Relaxed surfaces of RbBiSiO5 (Pna21)

Miller indices refer to the conventional cell with roughly a = 13.6 Å, b = 6.8 Å, c = 10.9 Å. A slab's termination, or an adsorbate's site, needn't be the most stable one. Unless it was free, the lattice is the bulk crystal's, which may come from another functional.

A (100) slab with H added as an adsorbate (8 Bi, 1 H, 40 O, 8 Rb and 8 Si atoms, net moment 1 μB), relaxed in r2SCAN with the first 19 atoms held:
65
Lattice="6.7438 0 0 0 11.0501 0 0 0 29.6488" pbc="T T F"
O 3.62 1.25 6.693
O 1.266 10.109 6.726
Bi 5.059 2.695 6.901
O 2.608 9.813 7.041
O 6.73 1.591 7.158
Si 3.392 0.07 7.795
O 4.799 10.51 8.31
Rb 4.722 7.704 8.494
Bi 0.259 11.001 8.476
O 2.315 0.488 8.949
O 4.578 2.899 8.924
Rb 2.222 4.697 8.991
O 2.158 7.444 8.963
O 0.198 9.28 9.689
O 6.387 1.185 10.047
Si 1.179 7.97 10.071
Si 5.541 2.587 10.218
O 6.612 3.821 10.341
O 6.727 6.828 10.355
O 4.625 2.412 11.54
O 1.993 8.344 11.453
Rb 4.726 10.149 11.517
O 4.511 5.566 11.617
O 1.964 5.009 11.71
Rb 1.789 1.922 11.773
Bi 6.593 5.369 11.81
Si 3.263 5.338 12.641
O 6.56 3.908 13.307
O 0.041 6.743 13.339
O 0.166 9.671 13.425
O 6.362 1.063 13.514
Bi 1.579 8.149 13.477
Bi 4.999 2.618 13.672
O 3.539 4.104 13.69
O 2.98 6.586 13.652
O 3.464 1.24 13.836
O 3.197 9.416 13.816
Si 6.658 10.857 14.524
Bi 3.288 10.844 15.306
O 1.203 0.115 15.475
Rb 5.072 7.3 15.515
O 1.103 8.015 15.549
O 5.39 10.507 15.495
Rb 1.354 4.848 15.56
O 5.411 2.744 15.762
O 3.487 1.17 16.838
O 3.129 9.345 16.753
Si 1.978 8.181 16.909
Si 4.38 2.543 17.021
O 2.768 6.787 17.139
O 3.446 3.799 17.316
Rb 1.126 2.088 17.745
O 0.959 8.597 18.126
O 5.361 6.14 18.302
O 5.252 2.124 18.382
O 1.004 4.848 18.424
Rb 5.108 9.713 18.495
Bi 3.268 5.587 18.807
H 5.381 2.83 19.037
Si 6.574 5.589 19.194
O 3.215 7.665 19.882
O 5.889 4.24 20.11
Bi 1.399 8.4 20.194
O 0.361 6.616 20.339
O 4.784 4.582 20.807

A (100) slab (8 Bi, 40 O, 8 Rb and 8 Si atoms), relaxed in r2SCAN with the first 19 atoms held:
64
Lattice="6.7438 0 0 0 11.0501 0 0 0 29.6488" pbc="T T F"
O 3.62 1.25 6.693
O 1.266 10.109 6.726
Bi 5.059 2.695 6.901
O 2.608 9.813 7.041
O 6.73 1.591 7.158
Si 3.392 0.07 7.795
O 4.799 10.51 8.31
Rb 4.722 7.704 8.494
Bi 0.259 11.001 8.476
O 2.315 0.488 8.949
O 4.578 2.899 8.924
Rb 2.222 4.697 8.991
O 2.158 7.444 8.963
O 0.198 9.28 9.689
O 6.387 1.185 10.047
Si 1.179 7.97 10.071
Si 5.541 2.587 10.218
O 6.612 3.821 10.341
O 6.727 6.828 10.355
O 4.613 2.401 11.53
O 1.984 8.352 11.462
Rb 4.705 10.164 11.532
O 4.516 5.566 11.613
O 1.963 5.047 11.685
Rb 1.787 1.95 11.758
Bi 6.596 5.368 11.809
Si 3.261 5.337 12.63
O 6.545 3.903 13.284
O 0.083 6.719 13.361
O 6.388 1.064 13.505
Bi 1.604 8.132 13.496
O 0.124 9.605 13.498
O 3.488 4.074 13.646
Bi 4.973 2.608 13.655
O 3.017 6.587 13.651
O 3.454 1.194 13.792
O 3.177 9.426 13.868
Si 6.635 10.861 14.522
Bi 3.227 10.892 15.343
Rb 5.162 7.471 15.396
O 1.147 0.042 15.537
O 5.338 10.564 15.465
Rb 1.325 4.634 15.62
O 1.241 7.928 15.62
O 5.347 2.834 15.689
O 3.363 1.292 16.807
O 3.242 9.341 16.809
Si 2.169 8.111 16.932
Si 4.548 2.449 17.082
O 3.01 6.705 17.102
O 3.555 3.751 17.465
O 5.534 1.936 18.189
O 5.681 6.008 18.205
O 1.204 8.422 18.225
Rb 5.591 10.238 18.164
Rb 1.354 2.165 18.677
Bi 3.625 5.474 18.674
O 1.42 4.977 18.841
Si 0.014 5.587 19.357
O 3.353 7.112 19.993
O 5.973 4.285 20.115
Bi 1.68 8.216 20.248
O 4.63 4.582 20.426
O 0.244 6.771 20.455
